Relaxed point defects in Li3NbO4 (I-43m)

Each is one defect in a periodic cell, named by the atoms that it adds and removes. Nearby atoms may have rearranged, and its site needn't be the most stable one. Unless it was free, the lattice is the bulk crystal's, which may come from another functional.

Nb in place of one O atom (Li48Nb17O63, charge -2, atomic moments summing to 0.8 μB), loosely relaxed in r2SCAN:
128
Lattice="-8.396 -8.396 0 -8.396 0 -8.396 0 -8.396 -8.396" pbc="T T T"
O -9.418 -9.399 -15.908
O -13.574 -13.607 -15.699
O -11.567 -11.56 -15.715
Nb -7.396 -7.261 -13.903
Nb -13.802 -13.798 -13.839
Nb -11.45 -11.428 -13.84
O -15.822 -13.526 -13.681
O -11.589 -9.541 -13.663
O -9.527 -7.355 -13.676
O -13.613 -15.839 -13.577
O -11.582 -13.579 -13.579
O -13.597 -11.597 -13.581
O -9.559 -11.536 -13.645
O -7.362 -9.423 -13.593
Li -9.472 -9.404 -13.529
Li -6.144 -8.574 -12.425
O -13.567 -13.584 -11.679
O -11.648 -11.634 -11.663
Li -9.484 -7.412 -11.738
O -11.518 -15.634 -11.586
O -9.49 -13.596 -11.58
O -15.691 -11.551 -11.599
Li -9.344 -11.592 -11.625
Li -7.685 -9.685 -11.575
O -13.647 -9.529 -11.588
Li -11.615 -9.283 -11.643
O -11.602 -7.279 -11.555
O -9.545 -5.247 -11.572
Li -7.574 -5.145 -11.629
Nb -11.365 -13.739 -11.456
O -7.276 -11.571 -11.537
Nb -13.814 -11.411 -11.457
O -5.133 -9.579 -11.451
O -9.531 -9.448 -11.468
O -7.355 -7.397 -11.55
Li -5.006 -7.144 -11.377
O -11.571 -13.613 -9.57
O -13.653 -11.573 -9.569
Nb -9.654 -9.586 -9.569
Nb -7.233 -7.204 -9.614
O -9.407 -15.823 -9.491
O -5.236 -11.607 -9.524
O -9.465 -11.461 -9.452
O -15.838 -9.387 -9.475
O -3.075 -9.439 -9.478
O -5.34 -7.332 -9.466
O -7.388 -5.33 -9.491
O -11.566 -5.245 -9.544
O -9.452 -3.079 -9.493
O -7.377 -13.712 -9.417
Li -9.424 -13.482 -9.407
Li -7.411 -11.721 -9.433
Li -13.54 -9.421 -9.421
O -11.523 -9.432 -9.436
O -7.478 -9.364 -9.428
Li -5.024 -9.391 -9.435
O -13.733 -7.352 -9.427
Li -11.749 -7.378 -9.438
O -9.378 -7.437 -9.399
Li -9.416 -5.046 -9.432
Li -11.65 -11.618 -9.273
Li -3.175 -7.344 -9.325
Li -5.208 -5.18 -9.282
Li -7.378 -3.191 -9.319
Li -5.209 -11.579 -7.535
O -9.379 -9.349 -7.465
O -7.452 -7.442 -7.509
Li -3.111 -5.346 -7.512
Li -11.576 -5.196 -7.536
Li -5.393 -3.086 -7.525
O -9.456 -13.67 -7.432
Li -7.472 -13.368 -7.398
Li -9.439 -11.725 -7.417
O -7.373 -11.438 -7.418
O -13.706 -9.416 -7.442
Li -11.725 -9.424 -7.428
O -5.333 -9.425 -7.414
Li -3.207 -9.298 -7.396
Li -13.408 -7.438 -7.412
O -11.459 -7.353 -7.389
Li -4.986 -7.381 -7.421
O -3.076 -7.35 -7.36
O -9.432 -5.311 -7.393
Li -7.407 -4.945 -7.402
Li -9.314 -3.176 -7.386
O -11.567 -11.554 -7.291
Nb -7.206 -9.564 -7.251
Nb -0.982 -7.221 -7.329
O -5.263 -5.222 -7.302
O -7.375 -3.025 -7.335
Nb -7.273 -0.908 -7.311
Nb -9.584 -7.185 -7.229
Li -5.074 -1.118 -5.576
O -7.372 -9.421 -5.377
Li -3.111 -7.48 -5.395
O -9.424 -7.357 -5.36
Nb -5.408 -5.386 -5.436
Li -7.488 -3.06 -5.38
Nb -3.015 -3.04 -5.42
O -9.535 -11.548 -5.263
O -11.551 -9.542 -5.272
O -5.268 -7.26 -5.267
O -7.28 -5.229 -5.258
Li -1.002 -5.22 -5.31
Li -7.526 -11.585 -5.244
Li -5.205 -9.284 -5.239
Li -11.621 -7.507 -5.211
Li -9.284 -5.163 -5.245
O -3.256 -5.156 -5.18
O -5.164 -3.211 -5.169
Li -9.429 -9.411 -5.117
Li -7.391 -7.38 -5.062
Li -7.404 -9.376 -3.295
Li -9.388 -7.394 -3.282
O -5.18 -5.168 -3.263
O -3.239 -3.266 -3.252
Li -5.275 -7.5 -3.205
Li -7.499 -5.251 -3.207
Li -0.915 -3.172 -3.208
Li -3.175 -0.87 -3.21
O -9.463 -9.452 -3.133
O -7.382 -7.373 -3.113
Nb -3.025 -5.405 -3.031
Nb -5.382 -3.066 -3.003
Nb -7.233 -7.21 -1.168
Nb -1.191 -1.188 -1.232
Li -5.233 -5.247 -0.873
Li -3.165 -3.181 -0.913

Nb in place of one Li atom (Li47Nb17O64, charge +4), loosely relaxed in r2SCAN:
128
Lattice="-8.396 -8.396 0 -8.396 0 -8.396 0 -8.396 -8.396" pbc="T T T"
O -9.331 -9.332 -15.817
O -15.798 -15.798 -15.655
O -13.628 -13.63 -15.683
O -11.553 -11.554 -15.646
Nb -13.591 -13.593 -13.83
Nb -11.345 -11.346 -13.776
O -7.343 -9.341 -13.715
O -9.34 -7.344 -13.715
O -13.75 -15.656 -13.631
O -15.654 -13.751 -13.629
O -11.631 -13.593 -13.605
O -13.592 -11.632 -13.606
O -9.49 -11.533 -13.644
O -11.531 -9.49 -13.644
Li -9.44 -9.44 -13.465
Nb -7.353 -7.354 -13.493
O -13.549 -13.55 -11.659
O -11.651 -11.653 -11.69
O -11.56 -15.657 -11.567
O -9.533 -13.628 -11.563
O -15.656 -11.56 -11.568
Li -9.266 -11.593 -11.569
O -7.26 -11.557 -11.556
O -13.626 -9.534 -11.564
O -5.244 -9.525 -11.568
Li -11.592 -9.266 -11.568
O -7.381 -7.384 -11.566
O -11.556 -7.261 -11.557
O -9.525 -5.245 -11.568
Li -7.387 -9.55 -11.503
O -9.432 -9.433 -11.464
Li -5.118 -7.532 -11.51
Li -9.55 -7.389 -11.502
Li -7.53 -5.119 -11.513
Nb -11.405 -13.778 -11.364
Nb -13.777 -11.406 -11.365
Nb -9.599 -9.6 -9.58
O -11.554 -13.646 -9.501
O -13.645 -11.555 -9.502
O -5.229 -11.556 -9.529
O -5.345 -7.365 -9.482
O -7.364 -5.346 -9.482
O -11.555 -5.23 -9.528
O -7.36 -13.723 -9.42
Li -9.391 -13.44 -9.429
Li -7.371 -11.705 -9.43
O -9.436 -11.475 -9.431
Li -13.439 -9.392 -9.429
O -11.474 -9.437 -9.432
O -7.429 -9.354 -9.391
Li -5.117 -9.435 -9.424
O -3.076 -9.424 -9.427
O -13.722 -7.361 -9.421
Li -11.704 -7.372 -9.43
O -9.352 -7.43 -9.391
Li -3.378 -7.405 -9.446
Nb -7.217 -7.217 -9.441
Li -9.434 -5.117 -9.424
Li -7.404 -3.379 -9.446
O -9.422 -3.077 -9.428
O -9.33 -15.815 -9.316
O -15.814 -9.33 -9.317
Li -5.212 -5.213 -9.273
Li -11.575 -11.575 -9.238
Li -5.188 -11.529 -7.565
Li -11.528 -5.189 -7.566
O -9.336 -9.337 -7.454
O -7.395 -7.396 -7.47
Li -3.223 -5.175 -7.474
Li -5.174 -3.223 -7.474
Li -7.389 -13.46 -7.425
Li -9.427 -11.701 -7.379
O -13.739 -9.44 -7.351
Li -11.701 -9.427 -7.381
O -5.342 -9.43 -7.377
Li -3.36 -9.426 -7.394
Li -13.46 -7.388 -7.425
O -9.429 -5.343 -7.378
Li -9.424 -3.361 -7.394
O -9.439 -13.74 -7.35
O -11.55 -11.55 -7.268
O -7.351 -11.495 -7.347
O -11.494 -7.352 -7.348
Li -5.113 -7.386 -7.337
O -3.107 -7.359 -7.344
Nb -1.261 -7.205 -7.345
O -5.244 -5.244 -7.271
Li -7.385 -5.113 -7.337
O -7.358 -3.108 -7.344
Nb -7.203 -1.263 -7.345
Nb -7.219 -9.628 -7.219
Nb -9.627 -7.22 -7.219
Nb -5.38 -5.381 -5.383
Nb -3.007 -3.006 -5.385
O -7.361 -9.429 -5.346
O -9.428 -7.361 -5.346
O -9.518 -11.555 -5.241
Li -7.546 -11.536 -5.195
O -11.554 -9.517 -5.241
Li -5.237 -9.257 -5.219
Li -11.537 -7.544 -5.196
Li -3.24 -7.479 -5.18
O -5.239 -7.265 -5.239
Li -9.257 -5.238 -5.219
O -7.265 -5.24 -5.239
O -3.217 -5.161 -5.175
Li -1.046 -5.152 -5.223
Li -7.478 -3.24 -5.179
O -5.161 -3.219 -5.175
Li -5.15 -1.038 -5.221
Li -9.409 -9.409 -5.098
Li -7.371 -7.372 -5.1
Li -7.377 -9.421 -3.356
Li -9.42 -7.377 -3.356
Li -5.185 -7.5 -3.208
Li -7.5 -5.186 -3.208
O -5.157 -5.158 -3.239
O -3.223 -3.224 -3.237
Li -0.914 -3.184 -3.2
Li -3.181 -0.914 -3.199
O -7.344 -7.345 -3.074
O -9.416 -9.416 -3.05
Nb -3.018 -5.368 -3.014
Nb -5.367 -3.019 -3.014
Nb -7.183 -7.184 -1.23
Nb -1.217 -1.219 -1.189
Li -5.196 -5.197 -0.928
Li -3.201 -3.201 -0.9

Nb in place of one Li atom (Li47Nb17O64, charge +3, atomic moments summing to 0.9 μB), loosely relaxed in r2SCAN:
128
Lattice="-8.396 -8.396 0 -8.396 0 -8.396 0 -8.396 -8.396" pbc="T T T"
O -9.334 -9.335 -15.824
O -13.642 -13.642 -15.663
O -11.553 -11.554 -15.658
O -15.781 -15.782 -15.643
Nb -13.663 -13.664 -13.8
Nb -11.376 -11.377 -13.779
O -7.355 -9.361 -13.725
O -9.36 -7.355 -13.725
O -13.644 -15.739 -13.618
O -15.738 -13.645 -13.618
O -11.615 -13.565 -13.578
O -13.564 -11.616 -13.578
O -9.504 -11.543 -13.64
O -11.542 -9.505 -13.64
Li -9.437 -9.438 -13.472
Nb -7.281 -7.281 -13.53
O -13.559 -13.56 -11.652
O -11.638 -11.64 -11.654
O -11.545 -15.663 -11.558
O -9.522 -13.634 -11.559
Li -9.281 -11.592 -11.579
O -7.262 -11.558 -11.554
O -15.662 -11.545 -11.558
O -13.633 -9.523 -11.559
O -5.237 -9.533 -11.556
Li -11.591 -9.281 -11.578
O -7.357 -7.359 -11.574
O -11.557 -7.263 -11.555
O -9.532 -5.238 -11.556
Li -7.389 -9.529 -11.549
O -9.43 -9.431 -11.468
Li -5.104 -7.547 -11.517
Li -9.528 -7.39 -11.548
Li -7.546 -5.104 -11.517
Nb -11.398 -13.775 -11.391
Nb -13.774 -11.399 -11.391
Nb -9.597 -9.598 -9.587
O -11.558 -13.643 -9.518
O -13.642 -11.559 -9.518
O -5.231 -11.562 -9.522
O -5.34 -7.366 -9.48
Nb -7.212 -7.213 -9.475
O -7.365 -5.34 -9.48
O -11.561 -5.232 -9.521
O -7.359 -13.725 -9.416
Li -9.402 -13.456 -9.427
Li -7.376 -11.707 -9.43
O -9.433 -11.474 -9.434
Li -13.455 -9.403 -9.427
O -11.473 -9.434 -9.434
O -7.428 -9.35 -9.399
Li -5.108 -9.437 -9.419
O -3.071 -9.42 -9.426
O -13.724 -7.36 -9.416
Li -11.706 -7.377 -9.43
O -9.349 -7.429 -9.399
Li -3.361 -7.39 -9.447
Li -9.436 -5.109 -9.42
Li -7.389 -3.362 -9.447
O -9.419 -3.072 -9.426
O -9.321 -15.815 -9.303
Li -11.581 -11.581 -9.267
O -15.815 -9.321 -9.302
Li -5.205 -5.206 -9.297
Li -5.192 -11.551 -7.533
O -9.335 -9.336 -7.459
O -7.395 -7.397 -7.483
Li -11.55 -5.193 -7.534
Li -3.218 -5.177 -7.498
Li -5.176 -3.219 -7.497
O -9.452 -13.736 -7.36
Li -7.398 -13.445 -7.419
Li -9.428 -11.705 -7.385
O -7.356 -11.485 -7.361
O -13.735 -9.453 -7.36
Li -11.705 -9.428 -7.385
O -5.34 -9.429 -7.381
Li -3.352 -9.432 -7.384
Li -13.445 -7.398 -7.419
O -11.484 -7.357 -7.361
O -9.428 -5.341 -7.381
Li -9.431 -3.353 -7.383
O -11.551 -11.552 -7.273
Li -5.114 -7.386 -7.346
O -3.114 -7.359 -7.344
Nb -1.267 -7.207 -7.301
O -5.241 -5.242 -7.275
Li -7.385 -5.115 -7.346
O -7.358 -3.115 -7.344
Nb -7.206 -1.268 -7.301
Nb -7.217 -9.618 -7.223
Nb -9.617 -7.218 -7.224
O -7.362 -9.424 -5.351
O -9.423 -7.363 -5.351
Nb -5.38 -5.381 -5.388
Nb -3.009 -3.009 -5.389
Li -7.533 -11.56 -5.198
O -9.522 -11.548 -5.241
O -11.547 -9.522 -5.241
Li -5.228 -9.28 -5.219
Li -11.559 -7.533 -5.198
Li -3.234 -7.502 -5.176
O -5.241 -7.266 -5.241
Li -9.279 -5.229 -5.218
O -7.265 -5.242 -5.241
O -3.219 -5.161 -5.17
Li -1.028 -5.158 -5.22
Li -7.501 -3.235 -5.176
O -5.161 -3.22 -5.171
Li -5.157 -1.026 -5.219
Li -9.41 -9.411 -5.097
Li -7.371 -7.372 -5.098
Li -7.377 -9.424 -3.353
Li -9.423 -7.377 -3.352
Li -5.189 -7.503 -3.205
Li -7.502 -5.189 -3.205
O -5.16 -5.161 -3.24
O -3.226 -3.227 -3.235
Li -0.913 -3.175 -3.197
Li -3.174 -0.913 -3.197
O -7.343 -7.344 -3.074
O -9.411 -9.412 -3.048
Nb -3.023 -5.371 -3.007
Nb -5.37 -3.023 -3.007
Nb -7.191 -7.192 -1.226
Nb -1.207 -1.209 -1.181
Li -5.202 -5.203 -0.898
Li -3.198 -3.199 -0.891

One interstitial Li atom (Li97Nb32O128, charge +1), relaxed in r2SCAN:
257
Lattice="8.396 8.396 -8.396 8.396 8.396 8.396 8.396 -8.396 -8.396" pbc="T T T"
Nb 15.612 1.185 -15.6
O 15.757 1.038 -13.717
O 13.633 -1.137 -13.629
Li 13.617 0.886 -13.606
Li 15.782 1.014 -11.704
O 11.565 -1.128 -11.558
Li 13.617 -0.886 -11.582
Li 11.585 0.893 -11.584
O 13.633 1.138 -11.558
O 15.662 3.175 -11.559
Li 17.69 3.186 -11.586
O 17.825 1.038 -11.473
Nb 13.784 3.018 -11.402
Nb 9.589 1.191 -9.585
Nb 17.972 1.19 -9.592
Nb 15.62 7.212 -9.571
O 11.565 -3.165 -9.526
O 13.63 3.17 -9.522
O 11.535 5.219 -9.518
O 19.954 5.235 -9.529
O 9.431 -5.332 -9.433
O 9.364 -0.962 -9.361
Li 11.733 -1.005 -9.426
O 13.729 -1.035 -9.441
O 11.469 1.042 -9.436
Li 13.496 1.015 -9.408
O 15.828 0.965 -9.364
O 17.823 3.074 -9.44
Li 15.782 3.306 -9.41
Li 9.386 5.083 -9.387
Li 17.815 5.088 -9.417
O 15.767 5.335 -9.443
O 13.723 7.346 -9.424
O 9.357 7.427 -9.355
Li 11.649 7.367 -9.387
Li 20.119 7.373 -9.409
O 22.12 7.357 -9.427
Li 11.57 -5.219 -9.286
Li 11.584 3.181 -9.27
Li 19.97 3.187 -9.298
Li 13.597 5.202 -9.271
Li 11.602 -3.206 -7.51
Li 13.609 3.185 -7.497
Li 11.573 5.209 -7.493
Li 19.979 5.215 -7.521
O 15.828 7.441 -7.452
O 7.361 -5.326 -7.358
Li 9.415 -5.101 -7.385
Li 7.392 -3.322 -7.391
O 9.453 -3.075 -7.375
O 7.451 -0.979 -7.41
O 11.507 -1.035 -7.382
Li 13.513 -1.013 -7.387
O 15.827 -0.96 -7.435
O 9.362 0.958 -7.434
Li 11.722 1.023 -7.382
O 13.725 1.039 -7.364
O 17.753 0.969 -7.436
O 15.751 3.074 -7.366
Li 9.419 3.308 -7.374
Li 17.783 3.312 -7.404
Li 7.386 5.09 -7.381
Li 15.77 5.087 -7.378
O 9.427 5.322 -7.351
O 17.82 5.328 -7.363
O 7.431 7.43 -7.427
O 11.46 7.356 -7.357
Li 13.477 7.38 -7.381
O 19.865 7.354 -7.356
Li 21.892 7.381 -7.383
O 9.359 9.357 -7.432
Li 11.695 9.403 -7.384
O 17.76 9.358 -7.43
Li 20.13 9.401 -7.366
O 22.125 9.431 -7.35
Nb 9.637 -1.194 -7.253
O 7.371 3.06 -7.348
O 11.558 3.161 -7.262
O 19.932 3.177 -7.273
O 13.628 5.236 -7.268
Nb 7.224 1.183 -7.22
Nb 15.605 1.19 -7.211
Nb 9.576 7.206 -7.2
Nb 17.985 7.205 -7.206
Li 7.567 -1.236 -5.371
O 9.473 -1.048 -5.356
Nb 11.41 3.008 -5.379
Nb 19.748 3.055 -5.392
Nb 13.773 5.39 -5.383
Nb 11.413 11.398 -5.388
O 7.354 1.011 -5.315
O 15.752 1.038 -5.328
O 9.429 7.359 -5.319
O 17.82 7.361 -5.325
O 15.752 9.432 -5.335
Li 7.513 -5.212 -5.214
O 9.529 -5.237 -5.238
O 5.161 -5.141 -5.153
O 7.266 -3.171 -5.247
Li 9.342 -3.208 -5.227
O 11.632 -3.239 -5.167
O 5.24 -1.118 -5.206
O 13.633 -1.131 -5.235
Li 11.594 -0.89 -5.211
Li 13.613 0.89 -5.21
O 11.566 1.126 -5.233
Li 7.523 3.185 -5.199
O 9.527 3.154 -5.223
O 13.558 3.237 -5.158
Li 15.872 3.19 -5.21
O 17.878 3.184 -5.233
O 7.266 5.221 -5.233
Li 9.294 5.21 -5.205
O 11.63 5.161 -5.158
O 15.656 5.243 -5.233
Li 17.652 5.228 -5.203
O 20.021 5.163 -5.16
O 13.628 7.273 -5.235
Li 11.578 7.505 -5.21
Li 19.982 7.504 -5.207
Li 13.603 9.286 -5.212
O 11.559 9.517 -5.235
O 19.961 9.524 -5.233
O 13.558 11.625 -5.163
Li 15.772 -1.012 -5.088
Li 9.42 0.999 -5.076
Li 17.791 1.013 -5.088
Li 7.386 7.383 -5.088
Li 15.768 7.384 -5.084
Li 9.41 9.408 -5.089
Li 17.799 9.406 -5.09
Li 6.298 0.001 -4.196
Li 9.42 -1 -3.319
Li 15.772 1.013 -3.307
Li 9.411 7.383 -3.306
Li 17.8 7.386 -3.306
Li 15.768 9.408 -3.312
O 5.142 -3.212 -3.218
Li 7.523 -3.186 -3.196
O 9.527 -3.155 -3.172
O 11.566 -1.126 -3.162
Li 13.613 -0.891 -3.185
Li 11.594 0.891 -3.184
O 5.24 1.118 -3.187
O 13.633 1.13 -3.16
Li 9.342 3.207 -3.168
O 11.632 3.239 -3.228
O 15.661 3.166 -3.158
Li 17.663 3.184 -3.174
O 20.023 3.236 -3.239
O 5.161 5.142 -3.243
Li 7.512 5.213 -3.182
O 9.529 5.237 -3.158
O 13.558 5.167 -3.232
Li 15.889 5.21 -3.183
O 17.916 5.238 -3.156
O 11.559 7.275 -3.16
Li 13.603 7.506 -3.184
Li 11.578 9.288 -3.185
O 13.628 9.519 -3.16
O 15.656 11.549 -3.163
O 11.63 11.63 -3.237
Li 17.651 11.564 -3.193
O 20.021 11.628 -3.236
Li 15.871 13.602 -3.185
O 17.877 13.607 -3.162
O 7.354 -1.011 -3.08
O 15.752 -1.038 -3.067
O 17.819 1.035 -3.072
O 7.266 3.171 -3.148
O 7.361 7.359 -3.075
O 15.752 7.36 -3.061
O 17.82 9.432 -3.07
Nb 11.41 -3.008 -3.017
Li 5.027 -1.178 -2.964
O 9.473 1.048 -3.038
Li 7.567 1.238 -3.021
Nb 5.369 3.024 -3.014
Nb 13.78 3.013 -3.007
Nb 11.413 5.394 -3.008
Nb 19.796 5.388 -3.007
Nb 13.773 11.402 -3.012
Nb 19.748 13.736 -3.003
Nb 7.216 7.211 -1.191
Nb 15.602 7.205 -1.18
Nb 15.605 15.601 -1.185
Nb 9.637 1.194 -1.141
O 5.222 3.15 -1.137
O 13.635 3.168 -1.123
O 11.562 5.243 -1.123
O 13.628 11.556 -1.128
O 9.362 -0.958 -0.962
O 3.067 1.025 -1.044
Li 5.07 1.002 -1.013
O 7.451 0.979 -0.986
O 11.508 1.035 -1.013
Li 13.514 1.013 -1.008
O 15.827 0.96 -0.96
O 9.453 3.075 -1.02
Li 7.392 3.323 -1.004
Li 15.776 3.3 -1.012
Li 9.415 5.101 -1.011
Li 17.801 5.073 -1.017
O 7.361 5.326 -1.037
O 15.755 5.324 -1.028
O 9.359 7.435 -0.963
Li 11.695 7.389 -1.012
O 13.723 7.361 -1.023
O 11.46 9.436 -1.039
Li 13.476 9.412 -1.015
O 17.82 11.464 -1.033
Li 15.77 11.705 -1.018
O 15.75 13.718 -1.029
Li 11.603 3.207 -0.885
Li 5.218 5.216 -0.888
Li 13.603 5.213 -0.892
O 15.828 9.351 -0.943
Li 13.609 13.606 -0.898
Li 5.207 3.183 0.892
Li 13.615 3.18 0.889
Li 11.569 5.22 0.89
Li 13.597 11.589 0.876
O 5.327 1.035 1.023
O 7.359 3.072 1.028
Li 9.405 3.323 1.017
Li 7.38 5.096 1.013
O 9.431 5.332 1.038
O 11.462 7.37 1.044
Li 13.467 7.393 1.012
Li 11.647 9.425 0.991
O 13.723 9.444 1.028
O 3.166 3.153 1.124
O 11.565 3.165 1.13
O 5.239 5.228 1.124
O 13.618 5.247 1.138
O 13.63 13.622 1.126
Nb 7.206 1.191 1.18
Nb 9.579 7.215 1.191
Nb 11.4 3.008 3.007
Nb 5.384 5.383 3.008
Nb 13.765 5.373 3.015
Li 13.42 9.567 2.962
Nb 13.783 13.774 3.007
O 9.424 7.36 3.073
Li 7.493 3.186 3.184
O 9.52 3.158 3.156
O 7.265 5.229 3.159
Li 9.266 5.212 3.175
O 11.627 5.16 3.24
Li 11.568 7.516 3.2
O 11.515 9.555 3.151
O 13.538 11.608 3.219
Li 9.395 7.382 5.089
O 5.162 5.158 5.159
O 11.516 7.236 5.247
Li 11.569 9.274 5.198
Nb 9.579 9.577 7.206
